Relaxed crystal structures

NbZn (P4/mmm), relaxed in r2SCAN:
{"group": "P4/mmm", "cell": {"a": 2.833, "c": 3.955}, "sites": [["Nb", "1a", 0, 0, 0], ["Zn", "1d", 0.5, 0.5, 0.5]]}

VZn (P4/nmm), relaxed in r2SCAN:
{"group": "P4/nmm", "origin": 2, "cell": {"a": 3.099, "c": 5.751}, "sites": [["V", "2c", 0.25, 0.25, 0.5954], ["Zn", "2c", 0.25, 0.25, 0.1264]]}
